Relaxed point defects in SbRbOF4 (P21/m)

Each is one defect in a periodic cell, named by the atoms that it adds and removes. Nearby atoms may have rearranged, and its site needn't be the most stable one. Unless it was free, the lattice is the bulk crystal's, which may come from another functional.

Rb in place of one O atom (F32O7Rb9Sb8, charge +1), loosely relaxed in r2SCAN+rVV10:
56
Lattice="-5.6164 -7.2748 5.279 5.6164 -7.2748 -5.279 5.5806 -7.2748 5.3399" pbc="T T T"
F 4.373 -7.433 -3.975
Rb 2.803 -8.972 -2.088
F 6.515 -11.287 -1.674
F 3.911 -11.243 -0.873
F 4.173 -6.802 -0.807
O 5.487 -9.036 -0.583
Sb 5.601 -10.89 -0.048
O 5.71 -12.73 0.573
O 0.146 -5.455 0.552
F 1.714 -7.719 0.72
F 1.711 -3.192 0.721
F 7.274 -14.921 0.806
F 7.271 -10.539 0.811
F 1.408 -14.515 0.953
F 1.409 -10.951 0.955
F -1.241 -10.756 1.306
F 4.67 -14.978 1.576
F 4.667 -10.484 1.577
F -0.864 -7.757 1.642
F -0.867 -3.155 1.641
F 4.58 -7.684 1.712
Rb 2.774 -5.454 1.967
Rb 8.043 -12.731 2.198
Rb 3.302 -12.733 2.294
Rb -0.03 -12.735 2.581
Rb 2.611 -16.339 3
Rb 2.611 -9.123 3.001
Rb -2.812 -9.216 3.193
F 6.67 -18.556 3.568
F 0.897 -6.895 3.601
F 6.414 -14.211 3.667
F 6.413 -11.252 3.667
F 3.786 -18.571 4.101
F 1.326 -14.202 4.092
F 1.325 -11.26 4.087
F 3.785 -6.886 4.1
F -1.705 -6.943 4.406
F 3.867 -14.246 4.547
F -1.443 -11.382 4.467
F 3.866 -11.215 4.545
O 5.443 -16.455 4.688
O -0.126 -9.149 4.692
O 5.442 -9.004 4.685
Sb 5.456 -18.354 5.046
Sb -0.014 -7.294 5.228
Sb 5.564 -14.613 5.329
Sb 5.562 -10.845 5.328
Sb 0.103 -14.575 5.531
Sb 0.104 -10.885 5.527
O 0.256 -12.73 6.129
F 1.667 -15.073 6.481
F 1.67 -10.391 6.477
F -1.037 -10.501 6.985
Rb 3.037 -12.731 7.46
F 1.055 -14.179 8.847
Sb -0.161 -14.38 10.323

Rb in place of one O atom (F32O7Rb9Sb8, charge +3), loosely relaxed in r2SCAN+rVV10:
56
Lattice="-5.6164 -7.2748 5.279 5.6164 -7.2748 -5.279 5.5806 -7.2748 5.3399" pbc="T T T"
F 4.504 -7.593 -3.984
Rb 2.86 -8.936 -2.105
F 6.509 -11.249 -1.691
F 3.901 -11.218 -0.862
F 4.17 -6.784 -0.824
O 5.477 -9.016 -0.56
Sb 5.604 -10.878 -0.047
O 5.731 -12.728 0.544
F 1.658 -7.883 0.645
F 1.654 -3.032 0.65
F 7.309 -14.943 0.758
F 1.335 -14.542 0.848
F 7.307 -10.513 0.764
O 0.253 -5.46 0.761
F 1.337 -10.918 0.851
F -1.113 -10.597 1.294
F -0.852 -7.876 1.494
F -0.854 -3.043 1.5
F 4.702 -14.964 1.6
F 4.7 -10.493 1.602
F 4.516 -7.679 1.756
Rb 8.111 -12.73 2.029
Rb 2.81 -5.456 2.054
Rb 3.302 -12.73 2.214
Rb -0.008 -12.731 2.511
Rb 2.551 -16.306 3.023
Rb 2.548 -9.149 3.023
Rb -2.758 -9.25 3.173
F 0.889 -6.93 3.584
F 6.527 -18.712 3.741
F 6.524 -14.023 3.7
F 6.523 -11.443 3.704
F 1.303 -14.161 4.15
F 1.3 -11.296 4.149
F 3.955 -18.751 4.348
O 5.349 -16.164 4.318
O 5.346 -9.304 4.322
F 3.952 -6.715 4.348
F -1.717 -6.965 4.417
F -1.448 -11.396 4.455
F 3.9 -14.043 4.564
F 3.897 -11.425 4.569
O -0.139 -9.166 4.719
Sb 5.46 -17.859 5.012
Sb 5.458 -7.607 5.011
Sb -0.012 -7.303 5.23
Sb 5.596 -14.459 5.293
Sb 5.594 -11.008 5.297
Sb 0.057 -14.559 5.57
Sb 0.057 -10.897 5.57
O 0.183 -12.728 6.211
F 1.577 -15.046 6.604
F 1.577 -10.413 6.605
F -1.101 -10.503 7.036
Rb 3.015 -12.731 7.488
F 0.906 -14.033 9.016

Rb in place of one O atom (F32O7Rb9Sb8, charge -1), loosely relaxed in r2SCAN+rVV10:
56
Lattice="-5.6164 -7.2748 5.279 5.6164 -7.2748 -5.279 5.5806 -7.2748 5.3399" pbc="T T T"
F 4.346 -7.643 -3.763
Rb 2.752 -8.974 -2.047
F 6.474 -11.277 -1.698
F 3.904 -11.255 -0.844
F 4.182 -6.772 -0.841
O 5.464 -9.034 -0.598
Sb 5.602 -10.882 -0.054
O 5.735 -12.729 0.549
O 0.162 -5.457 0.657
F 7.263 -14.94 0.804
F 7.261 -10.52 0.807
F 1.686 -7.681 0.804
F 1.687 -3.236 0.811
F 1.621 -14.752 1.039
F 1.613 -10.716 1.047
F -1.276 -10.545 1.511
F 4.718 -14.963 1.6
F 4.718 -10.497 1.602
F -0.957 -7.677 1.625
F -0.957 -3.238 1.626
F 4.562 -7.694 1.655
Rb 8.132 -12.731 2.078
Rb 2.823 -5.458 2.09
Rb 3.245 -12.731 2.17
Rb 0.01 -12.727 2.412
Rb 2.641 -16.29 3.032
Rb 2.644 -9.171 3.035
Rb -2.862 -9.211 3.232
F 6.659 -18.377 3.424
F 0.859 -6.907 3.581
F 6.516 -14.091 3.735
F 6.524 -11.37 3.739
F 1.288 -14.161 4.04
F 1.289 -11.3 4.044
F 3.654 -18.445 4.136
F 3.659 -7.016 4.137
F -1.435 -11.41 4.44
F -1.71 -6.927 4.433
F 3.898 -14.099 4.496
F 3.903 -11.359 4.492
O 5.404 -16.315 4.635
O 5.411 -9.146 4.639
O -0.151 -9.151 4.683
Sb 5.465 -18.245 5.076
Sb 5.47 -7.216 5.079
Sb -0.012 -7.301 5.224
Sb 5.559 -14.557 5.343
Sb 5.562 -10.905 5.345
Sb 0.099 -14.562 5.492
Sb 0.099 -10.897 5.495
O 0.261 -12.73 6.127
F 1.704 -15.095 6.352
F 1.705 -10.366 6.354
F -1.054 -10.493 6.938
Rb 2.927 -12.731 7.528
F 1.044 -14.357 8.705

Rb in place of one O atom (F32O7Rb9Sb8, charge +2, atomic moments summing to 0.7 μB), loosely relaxed in r2SCAN+rVV10:
56
Lattice="-5.6164 -7.2748 5.279 5.6164 -7.2748 -5.279 5.5806 -7.2748 5.3399" pbc="T T T"
F 4.407 -7.514 -3.988
Rb 2.807 -8.952 -2.087
F 6.531 -11.277 -1.669
F 3.913 -11.229 -0.882
F 4.177 -6.797 -0.822
O 5.491 -9.03 -0.578
Sb 5.602 -10.887 -0.047
O 5.712 -12.73 0.566
F 1.698 -7.769 0.697
O 0.182 -5.455 0.696
F 1.697 -3.145 0.699
F 7.279 -14.932 0.806
F 7.276 -10.527 0.813
F 1.382 -14.544 0.9
F 1.381 -10.921 0.902
F -1.211 -10.675 1.29
F 4.672 -14.977 1.579
F 4.668 -10.485 1.581
F -0.845 -7.831 1.607
F -0.848 -3.081 1.605
F 4.575 -7.678 1.727
Rb 2.803 -5.456 1.963
Rb 8.066 -12.731 2.136
Rb 3.311 -12.732 2.287
Rb -0.023 -12.733 2.526
Rb 2.603 -16.336 3.017
Rb 2.602 -9.123 3.017
Rb -2.808 -9.236 3.194
F 6.604 -18.641 3.621
F 0.914 -6.905 3.607
F 6.426 -14.089 3.7
F 6.427 -11.371 3.699
F 1.315 -14.191 4.089
F 1.315 -11.27 4.085
F 3.836 -18.653 4.169
F 3.835 -6.806 4.172
F -1.703 -6.956 4.397
O 5.411 -16.31 4.527
F -1.439 -11.387 4.452
O 5.411 -9.151 4.525
F 3.866 -14.145 4.602
F 3.866 -11.318 4.6
O -0.124 -9.155 4.697
Sb 5.447 -18.112 5.026
Sb 5.447 -7.35 5.026
Sb -0.013 -7.297 5.229
Sb 5.572 -14.53 5.341
Sb 5.571 -10.931 5.339
Sb 0.096 -14.569 5.534
Sb 0.096 -10.891 5.529
O 0.24 -12.729 6.142
F 1.645 -15.051 6.519
F 1.645 -10.409 6.516
F -1.044 -10.506 6.999
Rb 3.037 -12.73 7.472
F 0.987 -14.094 8.901

Sb in place of one F atom (F31O8Rb8Sb9, charge +2), loosely relaxed in r2SCAN+rVV10:
56
Lattice="-5.6164 -7.2748 5.279 5.6164 -7.2748 -5.279 5.5806 -7.2748 5.3399" pbc="T T T"
F 4.37 -7.54 -3.818
Rb 2.614 -9.087 -2.263
F 6.663 -11.376 -1.549
F 3.76 -11.45 -1.052
F 3.836 -6.755 -1.133
O 5.3 -9.172 -0.905
Sb 5.382 -10.945 -0.222
Sb 0.125 -7.26 -0.075
Sb 5.283 -7.278 -0.017
Sb 0.041 -3.627 0.046
Sb -0.018 -14.504 0.062
Sb 5.558 -14.485 0.173
O 0.196 -12.699 0.577
O 0.325 -5.435 0.585
O 5.596 -12.601 0.713
F 1.855 -7.649 0.693
F 1.72 -10.519 0.757
F 1.677 -3.134 0.882
F 7.255 -14.751 0.993
F 6.855 -10.319 1.035
F 1.522 -14.963 1.068
F 4.366 -10.304 1.406
F -0.844 -10.48 1.514
F -0.645 -7.685 1.622
F -0.951 -3.264 1.623
F 4.604 -14.846 1.778
Rb 8.44 -12.51 2.144
Rb 2.856 -5.374 2.163
Rb 2.788 -12.714 2.3
Sb 5.874 -8.801 2.366
Rb 2.293 -9.096 3.181
Rb 2.692 -16.326 3.252
Rb -2.273 -9.132 3.265
F 6.545 -18.685 3.632
F 6.539 -14.031 3.631
F 6.579 -11.003 3.673
F 0.789 -11.326 3.799
F 0.872 -6.806 3.827
F 0.988 -14.186 3.944
F 4.194 -6.911 4.066
F 4.023 -11.283 4.403
F 3.917 -18.566 4.486
O 5.518 -16.338 4.582
F 3.951 -14.126 4.616
F -1.724 -6.875 4.565
F -1.734 -11.292 4.684
O 5.352 -9.058 4.768
O -0.1 -9.066 4.881
Sb 5.64 -18.159 5.22
Sb -0.025 -10.921 5.493
O 0.034 -12.761 6.074
F 1.726 -10.578 6.19
F 1.807 -15.209 6.641
F -0.925 -10.444 7.108
Rb 2.942 -12.819 7.319
F 1.114 -14.41 9.057

Sb in place of one F atom (F31O8Rb8Sb9, charge +4), loosely relaxed in r2SCAN+rVV10:
56
Lattice="-5.6164 -7.2748 5.279 5.6164 -7.2748 -5.279 5.5806 -7.2748 5.3399" pbc="T T T"
F 4.704 -7.762 -3.69
Rb 2.585 -9.132 -2.304
F 6.273 -11.058 -1.783
F 4.019 -6.698 -1.386
F 3.832 -11.245 -0.643
O 5.035 -8.967 -0.468
Sb 0.101 -10.881 -0.071
Sb 5.577 -10.861 -0.038
Sb 5.579 -14.525 0.144
Sb 0.133 -14.472 0.15
F 7.296 -10.314 0.563
O 0.161 -5.439 0.553
O 0.289 -12.698 0.707
O 5.792 -12.625 0.673
F 1.798 -10.507 0.716
F 1.792 -7.617 0.738
F 1.8 -14.99 0.825
F 7.32 -14.891 0.822
F 1.545 -3.078 0.8
F -1.076 -3.103 1.269
F -0.703 -10.465 1.614
F -0.763 -7.711 1.55
F 4.738 -14.861 1.806
F 4.964 -10.231 1.801
Rb 8.451 -12.555 1.978
Rb 3.014 -12.667 2.131
Rb 2.573 -5.34 2.254
Sb 5.057 -8.198 2.654
Rb 1.857 -9.304 3.08
Rb -2.547 -9.133 3.134
Rb 2.876 -16.449 3.155
F 6.599 -14.058 3.649
F 6.651 -11.182 3.616
F 6.578 -18.743 3.7
F 1.309 -14.277 3.655
F 0.777 -6.877 3.737
F 0.585 -11.662 3.884
F 4.011 -11.089 4.154
F 4.098 -6.926 4.35
F 3.94 -14.158 4.497
O 5.577 -8.955 4.456
F 3.973 -18.673 4.587
O 5.516 -16.371 4.568
F -1.728 -6.867 4.618
F -1.895 -11.329 4.749
Sb -0.078 -14.433 4.875
O -0.256 -9.147 4.909
Sb 5.667 -14.554 5.229
Sb 5.607 -10.957 5.186
Sb -0.186 -10.986 5.504
O -0.189 -12.984 6.087
F 1.575 -10.828 6.185
F 1.042 -15.181 6.569
F -0.945 -10.728 7.206
Rb 3.152 -12.736 7.563
F 0.843 -14.165 8.863

Sb in place of one F atom (F31O8Rb8Sb9, charge -2), loosely relaxed in r2SCAN+rVV10:
56
Lattice="-5.6164 -7.2748 5.279 5.6164 -7.2748 -5.279 5.5806 -7.2748 5.3399" pbc="T T T"
F 4.619 -7.683 -3.729
Rb 2.808 -9.133 -2.182
F 6.703 -11.503 -1.678
F 4.087 -11.5 -1.246
O 5.521 -9.204 -1.009
F 3.88 -6.915 -0.85
Sb 5.609 -10.932 -0.203
Sb 0.142 -7.261 0.001
Sb 0.089 -3.665 -0.022
Sb 5.424 -14.496 0.104
Sb 0.021 -10.814 0.146
O 5.644 -12.678 0.675
F 7.299 -10.634 0.698
O 0.27 -5.46 0.67
F 1.615 -14.819 0.942
F 1.76 -3.289 0.872
F 7.027 -14.959 1.047
O 0.042 -12.499 1.004
F 1.715 -7.663 1.026
F 4.166 -10.541 1.085
F 1.546 -10.287 1.196
F -1.191 -10.259 1.526
F -0.949 -7.639 1.531
F -0.936 -3.276 1.552
F 4.449 -14.847 1.703
Rb 2.744 -12.659 2.249
Rb 8.526 -12.74 2.174
Rb 3.028 -5.539 2.26
Sb 5.278 -8.57 2.392
Rb 2.611 -16.316 3.136
Rb -2.764 -9.168 3.298
F 0.684 -13.999 3.536
F 6.604 -11.447 3.702
F 0.812 -11.204 3.732
Rb 2.398 -9.027 3.734
F 0.728 -6.895 3.738
F 6.802 -14.177 3.807
F 6.77 -18.655 4.049
F 4.198 -14.068 4.294
F 4.084 -18.493 4.376
F 3.962 -11.371 4.459
F -1.841 -6.858 4.477
F -1.755 -11.347 4.553
O 5.591 -16.335 4.671
O 5.533 -9.161 4.688
O -0.345 -9.071 4.802
F 3.394 -6.631 4.856
Sb 0.043 -14.625 5.234
Sb 5.48 -21.543 5.295
Sb -0.089 -10.906 5.407
F 2.04 -14.834 5.482
O 0.17 -12.686 5.972
F 1.629 -10.403 6.177
F -0.985 -10.471 7.05
Rb 2.899 -12.738 7.213
F 1.128 -14.475 8.122

Sb in place of one F atom (F31O8Rb8Sb9, charge -4), loosely relaxed in r2SCAN+rVV10:
56
Lattice="-5.6164 -7.2748 5.279 5.6164 -7.2748 -5.279 5.5806 -7.2748 5.3399" pbc="T T T"
F 4.596 -7.677 -3.748
Rb 2.853 -9.156 -2.167
F 6.613 -11.483 -1.544
O 5.59 -9.063 -1.2
F 3.946 -11.386 -1.028
F 3.861 -6.834 -1.032
F 9.045 -13.819 -0.391
Sb 5.63 -7.356 -0.2
Sb 0.151 -7.283 -0.062
Sb 0.102 -10.839 0.03
Sb 5.642 -10.755 0.027
Sb 0.069 -3.705 -0.007
Sb 5.412 -14.548 0.117
F 7.69 -10.467 0.604
O 0.352 -5.504 0.646
O 5.641 -12.803 0.75
F 1.785 -10.357 0.782
F 1.763 -3.3 0.828
O 0.141 -12.501 0.93
F 1.595 -14.912 0.992
F 1.712 -7.731 0.959
F 7.038 -15.106 1.08
F -0.975 -7.621 1.449
F -0.844 -10.205 1.572
F -0.856 -3.323 1.633
F 4.377 -15.031 1.682
Rb 8.469 -12.707 2.051
Rb 2.859 -12.652 2.153
F 3.844 -10.189 2.227
Sb 5.2 -8.499 2.345
Rb 2.887 -5.543 2.329
Rb -2.801 -9.166 3.007
Rb 2.612 -16.373 3.218
F 0.763 -13.831 3.492
F 6.53 -11.461 3.674
F 0.9 -11.185 3.746
F 0.752 -6.997 3.715
F 6.651 -18.683 3.796
F 6.813 -14.185 3.751
Rb 2.513 -9.033 4.124
F 4.217 -14.08 4.229
F 4.102 -18.518 4.366
F -1.782 -11.325 4.358
F -1.859 -6.937 4.42
O 5.562 -16.342 4.581
F 3.891 -11.531 4.693
O 5.41 -9.233 4.704
O -0.373 -9.115 4.755
Sb 5.524 -21.591 5.287
Sb -0.161 -10.94 5.351
F 2.012 -14.737 5.49
O 0.016 -12.711 5.935
F 1.509 -10.484 6.289
F -1.171 -10.53 6.952
Rb 2.953 -12.691 7.326
F 1.178 -14.333 8.169

Sb in place of one F atom (F31O8Rb8Sb9, charge +3, atomic moments summing to 0.8 μB), loosely relaxed in r2SCAN+rVV10:
56
Lattice="-5.6164 -7.2748 5.279 5.6164 -7.2748 -5.279 5.5806 -7.2748 5.3399" pbc="T T T"
F 4.418 -7.547 -3.778
Rb 2.626 -9.077 -2.248
F 6.674 -11.26 -1.493
F 3.942 -6.739 -1.157
F 3.832 -11.425 -1.011
O 5.24 -9.133 -0.676
Sb 5.421 -10.962 -0.113
Sb 0.143 -7.259 -0.135
Sb 5.407 -7.231 -0.039
Sb -0.018 -14.481 0.081
Sb -0.007 -3.636 0.077
Sb 5.573 -14.505 0.184
O 0.363 -5.428 0.533
O 0.262 -12.69 0.567
F 1.879 -7.631 0.616
F 1.781 -10.509 0.666
O 5.659 -12.629 0.768
F 1.649 -3.103 0.817
F 7.299 -14.787 0.933
F 1.521 -15.017 1.032
F 6.855 -10.304 1.148
F -0.737 -10.47 1.525
F 4.365 -10.429 1.559
F -0.597 -7.665 1.58
F -0.961 -3.273 1.662
F 4.665 -14.881 1.806
Rb 8.479 -12.509 2.146
Rb 2.824 -5.366 2.184
Rb 2.798 -12.747 2.259
Sb 5.688 -8.961 2.597
Rb -2.263 -9.073 3.138
Rb 2.126 -9.083 3.059
Rb 2.758 -16.336 3.219
F 6.533 -18.711 3.595
F 6.546 -13.994 3.581
F 6.507 -10.803 3.587
F 0.785 -11.382 3.814
F 0.817 -6.761 3.818
F 1.066 -14.211 3.886
F 4.211 -6.891 4.076
F 4.017 -11.291 4.384
F 3.925 -18.573 4.53
O 5.524 -16.338 4.537
F 3.96 -14.113 4.601
F -1.736 -6.874 4.633
F -1.743 -11.271 4.659
O 5.249 -9.061 4.761
O -0.121 -9.072 4.853
Sb 5.671 -18.15 5.192
Sb -0.041 -10.914 5.478
O 0.046 -12.772 6.105
F 1.701 -10.608 6.199
F 1.463 -15.104 6.494
F -0.936 -10.479 7.097
Rb 2.921 -12.853 7.384
F 1.113 -14.56 9.052

Sb in place of one F atom (F31O8Rb8Sb9, charge +1, atomic moments summing to 0.6 μB), loosely relaxed in r2SCAN+rVV10:
56
Lattice="-5.6164 -7.2748 5.279 5.6164 -7.2748 -5.279 5.5806 -7.2748 5.3399" pbc="T T T"
Sb 5.586 -7.238 -5.144
F 4.522 -7.57 -3.625
Rb 2.615 -9.07 -2.197
F 6.645 -11.436 -1.683
F 3.761 -6.659 -1.194
F 3.78 -11.488 -1.037
O 5.297 -9.201 -0.953
Sb 5.445 -10.954 -0.277
Sb 5.267 -7.227 -0.108
Sb 0.088 -7.262 -0.026
Sb 5.592 -14.492 0.108
Sb 0.028 -3.648 0.095
O 0.247 -12.699 0.619
O 5.682 -12.634 0.639
F 1.816 -7.657 0.734
O 0.26 -5.459 0.678
F 1.717 -10.495 0.793
F 6.963 -10.357 0.845
F 1.658 -3.157 0.949
F 1.619 -14.963 0.965
F 7.268 -14.809 0.972
F 4.439 -10.444 1.389
F -0.866 -10.51 1.552
F -0.714 -7.71 1.648
F 4.613 -14.85 1.708
F -0.986 -3.261 1.653
Rb 8.378 -12.515 2.081
Rb 2.962 -5.415 2.146
Rb 2.847 -12.704 2.274
Sb 5.819 -8.781 2.423
Rb 2.399 -9.096 3.198
Rb 2.674 -16.323 3.268
Rb -2.342 -9.138 3.256
F 6.544 -18.653 3.664
F 6.49 -14.047 3.669
F 0.931 -14.136 3.768
F 0.863 -11.279 3.773
F 6.587 -11.187 3.801
F 0.937 -6.84 3.771
F 4.002 -6.854 4.402
F 3.931 -18.579 4.499
F 4.001 -11.296 4.455
F -1.686 -6.871 4.49
O 5.487 -16.344 4.634
F 3.922 -14.134 4.63
F -1.696 -11.263 4.66
O -0.091 -9.053 4.802
O 5.338 -9.065 4.825
Sb 5.639 -18.165 5.266
Sb 0.019 -10.88 5.462
O 0.123 -12.689 6.03
F 1.758 -10.467 6.184
F 1.671 -15.121 6.579
F -0.906 -10.382 7.073
Rb 2.877 -12.8 7.325
F 0.939 -14.332 9.036

Sb in place of one F atom (F31O8Rb8Sb9, charge -1, atomic moments summing to 0.5 μB), loosely relaxed in r2SCAN+rVV10:
56
Lattice="-5.6164 -7.2748 5.279 5.6164 -7.2748 -5.279 5.5806 -7.2748 5.3399" pbc="T T T"
F 4.621 -7.654 -3.748
Rb 2.779 -9.114 -2.227
F 6.761 -11.504 -1.621
F 4.006 -11.49 -1.208
O 5.499 -9.23 -0.999
F 3.886 -6.931 -0.852
Sb 5.569 -10.967 -0.231
Sb 5.658 -7.378 -0.062
Sb 0.143 -7.251 -0.013
Sb 0.097 -3.655 -0.041
Sb 5.421 -14.524 0.095
Sb 0.026 -10.796 0.135
O 5.629 -12.691 0.647
O 0.282 -5.444 0.65
F 7.07 -10.501 0.896
F 1.753 -3.252 0.857
F 7.064 -14.944 0.981
F 1.633 -14.819 1.008
O 0.041 -12.468 1.037
F 1.728 -7.655 1
F 1.587 -10.293 1.147
F 4.312 -10.481 1.198
F -1.173 -10.228 1.517
F -0.922 -7.626 1.532
F -0.923 -3.249 1.528
F 4.49 -14.851 1.72
Rb 8.506 -12.723 2.137
Rb 2.995 -5.501 2.202
Rb 2.78 -12.648 2.257
Sb 5.23 -8.511 2.522
Rb 2.647 -16.316 3.153
Rb -2.725 -9.194 3.312
F 0.732 -14.037 3.547
Rb 2.305 -9.06 3.65
F 6.595 -11.397 3.661
F 0.787 -11.255 3.738
F 0.7 -6.898 3.72
F 6.784 -14.144 3.788
F 6.735 -18.677 4.029
F 4.17 -14.051 4.325
F 4.056 -18.504 4.42
F 3.976 -11.322 4.428
F -1.854 -6.881 4.488
F -1.769 -11.382 4.582
O 5.577 -9.141 4.645
O 5.594 -16.324 4.651
F 3.493 -6.725 4.704
O -0.345 -9.102 4.81
Sb 5.553 -21.489 5.346
Sb -0.095 -10.941 5.418
F 2.013 -14.943 5.54
O 0.16 -12.729 5.99
F 1.63 -10.433 6.157
F -0.978 -10.496 7.062
Rb 2.911 -12.745 7.189
F 1.136 -14.527 8.096

Sb in place of one F atom (F31O8Rb8Sb9, charge -3, atomic moments summing to 0.6 μB), loosely relaxed in r2SCAN+rVV10:
56
Lattice="-5.6164 -7.2748 5.279 5.6164 -7.2748 -5.279 5.5806 -7.2748 5.3399" pbc="T T T"
F 4.622 -7.712 -3.847
Rb 2.866 -9.156 -2.18
F 6.636 -11.463 -1.476
O 5.614 -9.075 -1.191
F 3.992 -11.344 -0.996
F 3.833 -6.868 -0.98
Sb 5.624 -7.343 -0.196
Sb 0.167 -7.293 -0.058
Sb 0.075 -3.723 -0.068
Sb 0.093 -10.845 0.014
Sb 5.641 -10.718 0.047
Sb 5.411 -14.49 0.142
O 0.367 -5.502 0.627
F 1.792 -10.4 0.746
F 7.613 -10.447 0.707
O 5.632 -12.721 0.755
F 1.754 -3.278 0.773
O 0.129 -12.523 0.896
F 1.623 -14.912 0.984
F 1.711 -7.743 0.989
F 7.04 -15.008 1.096
F -0.969 -7.622 1.45
F -0.843 -10.232 1.57
F -0.852 -3.299 1.563
F 4.394 -14.949 1.707
Rb 8.525 -12.724 2.045
Rb 2.805 -12.667 2.213
F 3.767 -10.233 2.287
Sb 5.076 -8.569 2.33
Rb 2.858 -5.519 2.305
Rb -2.727 -9.196 3.092
Rb 2.623 -16.355 3.187
F 0.664 -13.818 3.461
F 6.53 -11.485 3.613
F 6.607 -18.734 3.774
F 6.835 -14.192 3.762
F 0.893 -11.146 3.793
F 0.769 -6.969 3.762
F 4.234 -14.085 4.236
Rb 2.514 -9.028 4.234
F 4.052 -18.491 4.404
F -1.762 -11.334 4.404
F -1.845 -6.892 4.434
O 5.583 -16.349 4.577
O 5.457 -9.254 4.559
F 3.884 -11.535 4.678
O -0.368 -9.078 4.83
F 3.537 -6.565 4.775
Sb 5.599 -21.574 5.243
F 2.004 -14.728 5.418
Sb -0.159 -10.918 5.401
O 0.033 -12.706 5.95
F 1.502 -10.468 6.344
F -1.177 -10.531 6.993
Rb 2.918 -12.721 7.34
F 1.136 -14.567 7.992

Sb in place of one O atom (F32O7Rb8Sb9, charge +1), loosely relaxed in r2SCAN+rVV10:
56
Lattice="-5.6164 -7.2748 5.279 5.6164 -7.2748 -5.279 5.5806 -7.2748 5.3399" pbc="T T T"
F 4.428 -7.486 -3.819
Rb 2.737 -8.907 -2.273
F 6.512 -11.27 -1.761
F 4.14 -6.791 -0.973
F 3.861 -11.174 -0.912
O 5.481 -9.017 -0.682
Sb 5.592 -10.882 -0.143
Sb -0.079 -7.19 0.095
Sb 0.046 -3.527 0.119
Sb 5.606 -7.286 0.177
O 5.72 -12.737 0.432
F 7.217 -14.933 0.748
F 7.291 -10.553 0.69
F 1.673 -7.74 0.671
O 0.182 -5.38 0.742
F 1.769 -3.185 0.863
F 4.666 -15.049 1.456
F 1.636 -14.301 1.544
F 4.748 -10.452 1.523
F 1.757 -11.749 1.567
F -0.892 -11.097 1.56
F 4.424 -7.732 1.583
F -0.856 -3.079 1.732
F -0.825 -7.745 1.757
Rb 2.822 -5.461 2.098
Rb 8.089 -12.728 2.168
Sb 0.315 -12.904 2.278
Rb 3.924 -12.781 2.588
Rb 2.533 -9.283 2.953
Rb -2.869 -9.23 3.046
F 6.468 -18.242 3.078
Rb 2.671 -16.33 3.182
F 0.932 -6.94 3.526
F 6.258 -13.998 3.723
F 6.425 -11.298 3.783
F 1.032 -11.458 3.869
F 1.22 -14.055 4
F 3.694 -7.118 4.113
F 4.031 -18.65 4.251
F -1.735 -6.942 4.304
F -1.584 -11.418 4.362
O -0.185 -9.175 4.547
O 5.161 -16.177 4.628
F 3.897 -11.113 4.698
O 5.632 -9.016 4.741
Sb 5.752 -18.01 4.905
F 3.717 -14.005 4.907
Sb 5.424 -7.121 4.96
Sb -0.044 -7.318 5.112
Sb -0.055 -10.908 5.411
O 0.099 -12.729 6.093
F 1.653 -10.424 6.09
F 1.607 -15.061 6.307
F -1.192 -10.457 6.849
Rb 2.897 -12.673 7.44
F 0.893 -14.24 8.595

Sb in place of one O atom (F32O7Rb8Sb9, charge +3), loosely relaxed in r2SCAN+rVV10:
56
Lattice="-5.6164 -7.2748 5.279 5.6164 -7.2748 -5.279 5.5806 -7.2748 5.3399" pbc="T T T"
F 4.657 -7.463 -3.534
Rb 2.709 -8.97 -2.196
F 6.539 -11.262 -1.734
F 4.379 -6.74 -1.103
F 3.897 -11.179 -0.906
O 5.516 -9.01 -0.654
Sb 5.614 -10.894 -0.117
Sb 0.024 -3.494 0.082
O 5.708 -12.734 0.494
F 1.742 -7.641 0.527
F 7.312 -10.54 0.707
O 0.11 -5.356 0.717
F 1.794 -3.218 0.749
F 7.234 -14.939 0.811
F 1.367 -11.085 0.932
F -1.086 -10.759 1.406
F 4.641 -15.01 1.53
F 1.579 -14.06 1.52
F 4.759 -10.391 1.522
F 4.321 -7.711 1.524
F -0.716 -7.889 1.611
F -0.782 -3.002 1.726
Rb 2.751 -5.462 2.087
Rb 8.021 -12.69 2.164
Sb 0.094 -13.22 2.518
Rb 3.689 -12.623 2.512
Rb 2.451 -9.229 2.911
Rb 2.664 -16.351 3.017
Rb -2.86 -9.237 3.133
F 6.209 -13.99 3.615
F 0.866 -6.94 3.566
F 6.336 -11.3 3.736
F 6.535 -18.718 3.759
F 1.224 -14.116 3.929
F 1.121 -11.487 3.885
F 3.642 -7.137 4.129
F 3.981 -18.82 4.373
F -1.491 -11.455 4.362
F -1.74 -6.998 4.372
O 5.412 -16.226 4.506
O -0.127 -9.2 4.639
F 3.769 -14.144 4.749
F 3.848 -11.035 4.721
O 5.674 -8.972 4.721
Sb 5.482 -17.963 5.122
Sb -0.04 -7.323 5.194
Sb 5.553 -14.407 5.351
Sb 0.024 -10.947 5.438
Sb 0.078 -14.626 5.569
O 0.199 -12.789 6.093
F 1.779 -15.097 6.237
F 1.619 -10.526 6.372
F -1.044 -10.584 6.966
Rb 3.027 -12.724 7.488
F 0.759 -14.302 8.326
Sb -0.159 -14.362 10.026
